Relaxed structures: amorphous Zr29Pb21La19Te31 oxide

A learned potential made each cell by melting and quenching, and DFT then relaxed it at 0 K.

A cell of the glass, with its volume free (La8O64Pb8Te11Zr11), relaxed in r2SCAN+rVV10:
102
Lattice="12.0279 0 0 0 12.0279 0 0 0 12.0279" pbc="T T T"
O 11.694 9.513 0.071
Zr 9.168 0.551 0.193
O 3.389 1.181 0.166
O 10.329 2.434 0.271
Pb 8.55 3.759 0.267
La 1.446 11.146 0.451
O 2.728 8.92 0.85
Zr 6.875 10.561 0.891
O 6.117 6.049 1.12
O 7.347 8.621 1.321
O 10.911 0.076 1.391
Zr 11.967 1.892 1.358
O 1.105 3.552 1.36
O 2.872 6.073 1.363
O 7.954 1.933 1.563
Zr 2.982 2.495 1.64
O 5.974 0.074 1.798
O 8.569 11.272 1.811
O 4.797 3.475 1.861
Te 1.978 7.634 1.965
Te 7.451 6.891 2.083
O 1.55 0.926 2.172
Pb 10.542 9.948 2.267
Pb 4.058 11.238 2.481
Zr 6.115 2.06 2.643
O 0.868 10.148 2.709
La 4.671 5.444 3.132
O 4.108 1.402 3.151
O 11.43 2.694 3.317
O 6.998 4.05 3.293
O 3.067 7.697 3.505
O 6.388 7.098 3.593
La 9.294 1.151 3.666
O 2.363 3.464 3.651
Te 0.593 4.189 3.713
O 11.1 11.57 4.142
O 5.105 10.349 4.207
Te 0.924 11.374 4.218
O 6.656 1.391 4.388
Pb 7.238 9.972 5.02
O 8.602 2.835 5.169
Te 7.405 4.35 5.171
La 3.228 1.585 5.371
O 5.465 4.29 5.354
La 3.453 9.293 5.379
O 8.673 0.015 5.48
O 0.42 4.144 5.535
O 1.021 10.031 5.545
O 0.847 0.888 6.027
O 7.854 7.753 6.34
Zr 7.285 1.195 6.382
Te 11.037 1.418 6.546
O 3.185 3.438 6.561
O 4.727 7.886 6.607
O 6.518 11.206 6.723
O 5.12 1.57 6.806
O 3.39 11.45 6.764
O 7.039 3.328 7.036
O 2.321 6.365 7.021
Pb 0.331 7.839 7.053
Zr 4.929 3.614 7.547
O 2.336 8.865 7.646
O 11.521 2.809 7.691
O 11.091 0.028 7.829
O 9.021 1.662 7.811
La 1.415 4.259 7.809
Te 3.656 7.264 8.019
Te 7.427 7.251 8.031
Zr 4.993 11.784 7.997
O 4.876 5.621 8.084
La 1.352 11.106 8.057
O 11.657 5.947 8.192
O 8.213 5.471 8.261
O 6.793 0.812 8.717
O 9.077 7.802 8.846
Pb 8.74 11.451 8.802
Zr 8.061 3.185 8.896
O 1.396 1.192 9.022
O 3.54 3.437 9.182
O 11.851 9.249 9.203
O 5.011 10.023 9.17
Zr 10.108 5.99 9.295
O 4.104 0.76 9.511
O 6.179 3.47 9.503
La 11.231 1.931 9.897
O 9.715 4.111 9.851
O 0.872 3.704 10.249
O 2.477 5.933 10.224
Zr 2.649 1.949 10.355
O 2.545 10.493 10.432
Pb 4.702 5.081 10.562
Te 10.633 9.039 10.608
O 10.191 11.954 10.618
O 8.3 2.099 10.733
Te 4.031 9.368 10.658
Pb 5.953 1.36 10.842
O 10.764 7.14 10.876
O 7.627 11.428 11.343
Te 1.512 4.985 11.546
O 0.802 1.284 11.597
O 2.996 3.758 11.795
O 5.008 10.307 11.964

A cell of the glass, with its volume free (La6O63Pb8Te12Zr11), relaxed in r2SCAN+rVV10:
100
Lattice="11.9429 0 0 0 11.9429 0 0 0 11.9429" pbc="T T T"
La 2.724 10.877 0.082
Te 11.241 10.857 0.078
O 10.912 2.797 0.488
La 10.887 5.23 0.525
Pb 4.648 4.398 0.716
O 8.193 9.743 1.082
O 0.601 11.607 1.238
O 7.345 0.325 1.332
O 8.966 6.591 1.449
O 4.553 7.433 1.425
Te 2.724 7.769 1.488
O 8.091 3.949 1.693
O 9.974 0.489 2.022
O 2.721 9.531 2.235
Te 7.585 5.621 2.326
O 3.068 4.553 2.376
O 11.871 5.659 2.582
Zr 8.476 11.065 2.728
Pb 5.068 0.082 2.936
Te 11.45 1.246 2.911
Te 11.269 7.082 3.611
O 9.828 9.887 3.602
Te 2.181 3.704 3.743
O 6.757 10.663 3.783
O 3.35 2.197 3.942
O 8.532 5.665 3.915
O 0.982 7.881 3.896
O 10.492 2.328 4.131
O 11.823 11.779 4.106
O 3.631 11.333 4.432
La 1.671 10.148 4.452
O 8.744 0.25 4.598
Pb 5.743 3.334 4.736
O 5.705 0.977 5.002
O 2.884 4.748 5.142
O 11.154 6.045 5.224
Zr 10.31 10.672 5.402
Zr 7.079 11.406 5.704
Zr 3.502 0.929 5.792
Zr 9.397 1.928 5.818
O 7.792 3.238 5.804
O 11.794 9.564 6.109
La 8.88 5.366 6.163
O 1.931 2.331 6.305
O 8.635 10.128 6.347
O 1.962 11.62 6.321
O 6.412 5.766 6.354
O 10.611 0.473 6.64
O 4.536 2.903 6.575
Te 0.399 6.67 6.922
O 10.216 3.424 7.008
O 7.852 0.859 7.072
Zr 2.854 3.971 7.102
O 6.016 10.213 7.081
Te 5.268 6.851 7.321
O 0.972 4.953 7.402
O 4.318 0.307 7.632
Pb 0.705 1.038 7.649
O 3.87 5.689 7.714
O 10.601 6.575 7.706
Pb 6.843 2.749 8.05
Pb 8.487 8.63 8.302
Pb 0.754 9.831 8.334
O 8.286 4.806 8.417
Te 5.136 10.866 8.613
O 0.908 7.546 8.717
Pb 9.158 0.097 8.92
O 4.041 9.394 8.932
Zr 10.133 3.926 9.014
O 2.88 3.081 9.084
O 6.043 6.681 9.054
O 10.531 9.196 9.056
O 9.012 2.26 9.391
O 11.755 2.702 9.656
Te 4.059 1.943 10.037
O 11.294 5.347 9.981
Zr 11.116 7.419 9.976
O 9.007 7.036 10.07
O 2.976 0.417 10.158
Zr 7.475 5.375 10.234
Te 1.755 5.399 10.428
O 7.43 0.401 10.496
O 7.403 9.28 10.534
O 6.503 3.728 10.759
O 0.647 10.235 10.884
O 10.876 0.511 11.033
O 9.119 4.409 10.961
La 4.984 7.989 10.977
O 3.461 5.756 11.247
Te 0.371 2.171 11.34
O 0.823 6.695 11.44
O 1.175 4.047 11.7
O 6.89 6.706 11.734
O 2.799 8.587 11.691
La 8.301 2.302 11.816
O 3.696 2.476 11.789
O 5.038 10.403 11.809
Zr 6.935 10.931 11.77
Zr 8.54 8.039 11.871
O 10.556 8.023 11.853

A cell of the glass, with its volume free (La8O64Pb8Te12Zr10), relaxed in r2SCAN+rVV10:
102
Lattice="11.9903 0 0 0 11.9903 0 0 0 11.9903" pbc="T T T"
Pb 0.667 2.327 0.096
Pb 3.246 11.747 0.335
O 6.98 3.482 0.615
O 10.048 9.084 0.569
O 6.816 0.628 0.664
O 3.135 7.962 0.75
O 4.949 10.024 0.848
O 0.464 7.561 1.176
O 7.665 10.152 1.717
O 1.111 3.511 1.914
La 1.807 5.786 1.966
Te 3.929 9.006 2.095
Te 6.058 3.892 2.184
O 2.622 10.324 2.225
O 10.508 1.296 2.44
O 7.168 5.372 2.56
La 10.71 8.104 2.626
O 1.261 0.728 2.798
O 4.052 6.261 2.771
Pb 6.828 7.621 2.881
Te 11.54 11.835 2.907
O 3.799 2.201 3.055
Pb 10.669 3.735 3.203
Te 7.886 11.323 3.18
O 11.816 5.989 3.356
O 6.953 2.856 3.481
O 9.617 10.663 3.546
O 8.841 7.165 3.615
Zr 1.971 2.53 3.681
O 2.48 4.552 4.185
O 7.029 10.043 4.3
Te 3.904 5.8 4.606
O 0.065 2.894 4.69
O 5.22 4.448 4.68
O 1.887 7.291 4.786
O 11.74 11.881 4.802
La 7.722 4.974 4.934
O 11.286 8.166 4.92
Pb 2.37 11.257 4.85
O 4.53 11.582 4.879
La 5.022 1.988 4.99
O 6.262 7.01 5.05
Te 0.234 6.563 5.311
O 2.474 1.462 5.424
O 6.936 0.503 5.596
O 9.82 4.195 5.564
Pb 9.045 8.666 5.593
Zr 5.92 10.742 5.993
O 9.751 1.261 6.05
O 4.718 9.026 6.234
Zr 11.105 2.985 6.499
Te 10.684 11.701 6.567
O 8.199 6.743 6.768
O 6.871 3.672 6.9
Zr 6.05 7.584 6.974
O 4.114 2.966 7.107
O 0.575 7.533 7.116
O 4.345 6.213 7.23
La 2.822 8.104 7.329
O 11.955 0.82 7.394
O 7.161 9.323 7.356
La 7.733 1.498 7.459
O 0.652 3.574 7.554
O 9.892 8.85 7.75
La 2.202 1.997 7.901
Zr 5.245 4.419 7.865
O 5.689 11.634 7.89
O 9.09 11.534 8.047
O 2.927 10.596 8.098
O 10.558 6.071 8.242
O 9.828 2.837 8.369
Te 8.651 5.813 8.418
O 6.508 6.238 8.598
Zr 11.371 7.883 8.709
O 4.684 8.381 8.888
Zr 8.552 9.815 8.963
Zr 4.844 10.443 9.247
O 1.394 8.499 9.373
Te 1.565 10.757 9.503
O 5.169 3.8 9.685
O 8.686 7.256 9.761
O 7.832 1.956 9.924
O 10.576 9.675 9.877
O 2.116 0.541 9.972
Te 1.06 4.991 10.096
O 6.622 9.597 10.105
Te 9.517 2.742 10.22
O 1.949 3.334 10.346
Pb 5.897 7.328 10.469
O 8.937 4.472 10.551
O 11.693 7.075 10.605
O 2.972 10.095 10.688
O 5.175 11.774 10.757
O 8.633 10.84 10.91
La 5.835 2.177 11.137
O 11.671 4.369 11.266
O 2.051 5.983 11.383
Zr 1.399 8.156 11.503
O 0.566 10.064 11.598
Te 10.542 10.551 11.559
Pb 9.912 6.291 11.677
Zr 6.798 10.868 11.959

A cell of the glass, with its volume free (La6O61Pb8Te11Zr11), relaxed in r2SCAN+rVV10:
97
Lattice="11.6871 0 0 0 11.6871 0 0 0 11.6871" pbc="T T T"
O 7.154 5.823 0.117
O 6.437 3.149 0.414
O 4.861 8.416 0.678
O 9.137 1.023 0.771
O 11.13 3.128 0.994
O 1.993 6.345 1.033
Zr 8.811 6.739 1.079
Zr 8.674 10.676 1.082
Te 2.842 4.696 1.157
Te 5.732 1.615 1.29
O 4.626 5.396 1.292
O 9.016 8.687 1.367
Zr 11.148 1.084 1.491
O 4.004 2.335 1.564
O 10.685 10.774 1.608
O 1.535 0.63 1.746
O 4.404 11.025 1.801
O 8.662 4.502 1.876
O 1.964 9.282 1.893
Zr 6.582 4.758 2.007
O 10.53 6.534 2.127
O 7.286 6.81 2.455
La 11.36 8.725 2.517
Zr 2.673 10.945 2.746
Pb 10.773 4.335 2.827
Pb 5.868 8.56 2.926
O 6.346 2.773 3.009
O 7.949 10.822 2.974
O 10.874 1.563 3.368
Te 2.519 2.498 3.783
Te 7.755 1.771 4.015
O 6.39 5.068 3.984
O 3.554 0.945 4.062
O 1.1 10.79 4.329
O 3.631 3.83 4.42
Pb 2.945 6.426 4.353
O 6.402 0.561 4.624
O 1.217 8.138 4.645
O 9.991 9.634 4.58
O 3.594 10.104 4.574
Pb 8.202 6.198 4.654
O 4.795 7.514 4.656
O 7.483 8.393 5.003
Zr 7.842 10.468 4.977
La 11.23 0.728 5.407
O 1.507 2.238 5.385
O 7.592 2.911 5.498
O 8.813 0.62 5.577
Te 1.973 9.642 5.618
Zr 4.658 0.011 5.833
La 5.509 4.141 5.913
O 6.108 10.214 6.079
O 10.298 2.961 6.31
Te 10.284 8.903 6.294
Zr 5.895 8.044 6.416
O 6.705 6.109 6.502
O 3.631 5.971 6.575
O 2.704 11.578 6.607
O 4.457 1.926 6.661
O 11.59 10.155 6.786
O 8.887 9.948 6.952
O 9.713 5.681 7.219
Zr 2.44 1.839 7.324
O 4.138 8.739 7.33
Zr 8.446 2.116 7.394
O 2.112 3.908 7.548
Te 10.822 4.226 7.617
O 0.486 1.251 7.9
O 7.081 3.462 7.932
O 7.149 0.83 8.139
O 7 8.195 8.129
O 4.858 11.341 8.123
Te 3.076 5.34 8.25
O 4.689 4.472 8.544
Pb 7.707 5.795 8.526
O 9.647 0.647 8.703
Te 3.664 9.997 8.704
O 9.631 3.4 8.803
La 7.394 10.302 8.938
La 5.445 2.125 9.087
Te 11.35 0.126 9.207
O 3.105 1.75 9.157
O 5.082 9.354 9.795
Te 10.566 8.368 10.177
O 9.462 9.859 10.433
O 9.465 6.964 10.719
O 0.091 1.076 10.781
O 3.156 10.818 10.844
Pb 5.307 6.648 11
O 2.853 4.055 11.105
O 5.077 0.946 11.197
La 2.583 1.416 11.363
Pb 9.055 3.128 11.52
O 7.022 10.593 11.488
Pb 2.337 8.315 11.623
O 11.658 8.507 11.662
Zr 5.004 10.357 11.675

A cell of the glass, with its volume free (La8O65Pb7Te12Zr11), relaxed in r2SCAN+rVV10:
103
Lattice="11.9027 0 0 0 11.9027 0 0 0 11.9027" pbc="T T T"
Te 10.104 9.888 0.032
O 3.246 0.318 0.164
O 5.158 4.861 0.152
O 11.849 6.491 0.22
La 0.739 4.196 0.38
O 7.932 6.165 0.522
Te 4.254 6.49 0.504
O 9.606 8.136 0.845
O 2.674 3.216 0.948
O 0.543 0.651 1.142
O 0.853 9.338 1.121
O 2.499 6.081 1.231
O 10.212 4.508 1.29
O 6.734 8.372 1.321
Te 5.681 10.072 1.383
Zr 3.854 1.772 1.673
O 4.06 9.191 1.835
La 6.807 4.613 1.862
O 4.835 11.78 2.323
O 5.425 2.711 2.438
O 4.896 6.254 2.404
Pb 10.545 0.307 2.467
La 2.173 10.88 2.487
La 0.402 7.565 2.6
O 0.805 4.645 2.757
Te 2.688 4.775 3.043
O 2.731 1.371 3.216
La 8.359 8.03 3.178
O 6.432 9.948 3.168
O 8.131 5.781 3.404
La 10.076 4.455 3.606
O 10.266 9.488 3.71
O 10.226 2.091 3.839
O 0.365 11.796 3.821
O 2.354 6.437 4.025
La 4.206 8.1 3.977
O 1.234 9.188 3.955
O 10.705 6.701 4.119
Zr 5.676 11.586 4.248
O 7.631 2.982 4.505
O 7.631 0.121 4.62
O 3.769 10.52 4.575
Te 5.76 3.271 4.673
O 6.429 7.809 4.799
O 2.535 3.959 4.894
O 5.158 1.54 5.011
Zr 11.569 10.274 4.952
Zr 9.027 1.387 5.245
Pb 1.787 1.69 5.256
O 4.535 6.141 5.503
Te 6.481 6.167 5.736
O 10.199 11.701 5.803
O 10.395 4.695 6.03
Zr 10.631 6.845 6.143
O 5.766 10.637 6.064
Zr 2.633 5.575 6.159
O 8.682 7.275 6.311
Pb 7.986 10.036 6.364
O 1.044 6.938 6.453
O 5.589 3.625 6.55
O 11.282 8.818 6.572
O 1.436 10.376 6.56
Zr 3.787 10.634 6.646
O 3.319 0.652 6.86
O 9.306 2.376 6.996
O 3.189 8.578 6.984
O 1.896 4.138 7.448
Te 1.222 8.668 7.398
O 6.262 6.771 7.471
Pb 5.094 1.822 7.768
Te 9.966 4.122 7.836
O 8.2 4.771 8.028
O 3.382 6.017 8.06
O 10.341 6.217 8.093
O 7.937 11.576 8.178
Pb 9.966 0.545 8.448
Zr 8.265 6.914 8.419
O 7.5 8.864 8.512
O 4.907 10.43 8.5
La 4.701 7.873 9.041
Te 2.596 4.686 9.206
O 3.981 3.441 9.255
Zr 6.795 10.54 9.506
O 8.812 2.096 9.707
O 6.636 6.576 9.939
Pb 6.29 4.284 10.024
O 9.139 7.208 10.251
Te 3.754 11.592 10.302
O 3.478 6.183 10.505
O 11.141 9.318 10.515
O 9.968 4.39 10.58
O 3.185 9.835 10.566
O 5.916 9.037 10.714
O 5.608 11.845 10.673
O 0.241 2.338 10.788
O 10.549 0.086 11.07
Pb 1.209 8.285 11.102
O 8.38 9.944 11.059
Te 0.486 0.535 11.175
Te 9.342 2.749 11.365
Zr 7.472 7.88 11.354
Zr 9.89 6.072 11.834
O 7.622 3.309 11.87

A cell of the glass, with its volume free (La6O61Pb8Te11Zr11), relaxed in r2SCAN+rVV10:
97
Lattice="11.9891 0 0 0 11.9891 0 0 0 11.9891" pbc="T T T"
Te 4.792 3.013 0.08
O 9.377 0.514 0.222
Zr 0.088 4.311 0.158
Zr 2.484 7.348 0.446
O 3.343 1.856 0.454
O 0.243 2.366 0.68
Te 5.614 7.575 0.711
O 4.175 8.806 0.812
Zr 11.206 0.626 1.077
O 0.844 8.676 1.068
O 11.211 10.541 1.161
O 1.797 4.209 1.604
Zr 10.17 6.352 1.821
Pb 3.402 11.142 1.818
O 1.313 0.307 1.883
O 9.932 8.42 1.903
Zr 1.933 2.184 2.136
O 8.432 5.426 2.107
O 11.372 4.747 2.151
O 2.479 6.833 2.386
Pb 8.282 3.207 2.543
O 5.774 7.066 2.47
Te 11.643 9.102 2.509
O 10.571 1.201 2.949
O 11.756 7.107 3.009
Zr 1.209 5.531 3.069
O 3.612 2.117 3.187
O 2.253 9.724 3.376
O 6.199 3.038 3.722
O 5.797 11.109 3.679
O 0.936 2.432 3.978
Te 4.851 4.38 4.017
Pb 7.559 6.765 4.104
Te 11.137 2.044 4.608
O 8.666 4.032 4.613
O 2.149 4.789 4.643
Te 3.11 8.606 4.59
La 4.825 1.081 4.718
Te 7.151 10.484 4.792
O 5.913 5.589 4.997
O 1.496 7.731 5.171
O 6.444 8.821 5.303
O 11.573 0.49 5.531
O 4.319 3.462 5.573
Zr 2.129 3.091 5.85
O 2.908 1.205 5.963
O 11.199 6.644 6.02
O 3.274 9.843 5.982
O 8.842 1.578 6.213
Te 8.06 3.271 6.219
O 6.511 11.509 6.268
O 0.111 3.163 6.351
Te 10.388 9.165 6.463
Te 0.996 6.404 6.69
O 8.066 6.766 6.674
O 8.961 10.409 6.808
O 11.715 10.259 7.121
O 9.413 4.129 7.183
La 1.894 11.396 7.178
Pb 6.078 7.632 7.283
Zr 9.733 6.098 7.46
La 10.522 0.369 7.763
O 2.237 3.629 7.792
O 1.248 7.706 7.98
O 10.196 8.153 8.023
O 11.797 5.413 8.241
Zr 7.391 11.014 8.197
O 0.681 1.285 8.322
Pb 4.888 1.866 8.294
Zr 11.938 3.255 8.398
O 6.632 9.316 8.647
O 3.543 0.275 8.86
O 6.632 0.684 9.022
O 10.268 2.302 8.981
O 1.491 10.694 9.428
O 8.969 11.464 9.418
O 9.485 6.02 9.504
Pb 2.774 4.885 9.566
La 11.847 7.302 9.935
Pb 3.582 9.987 9.942
O 7.582 3.965 10.063
O 4.17 3.102 10.252
O 0.933 3.579 10.264
La 1.9 1.132 10.412
La 8.366 1.701 10.479
O 11.02 9.293 10.646
O 1.879 8.434 10.803
Te 8.7 5.137 10.989
O 11.985 0.096 11.182
Zr 0.693 10.195 11.362
O 9.921 3.744 11.478
Pb 9.19 10.237 11.513
O 1.347 5.91 11.576
O 2.658 11.024 11.728
O 6.211 1.866 11.908
O 10.728 6.134 11.922
O 4.366 6.333 11.987
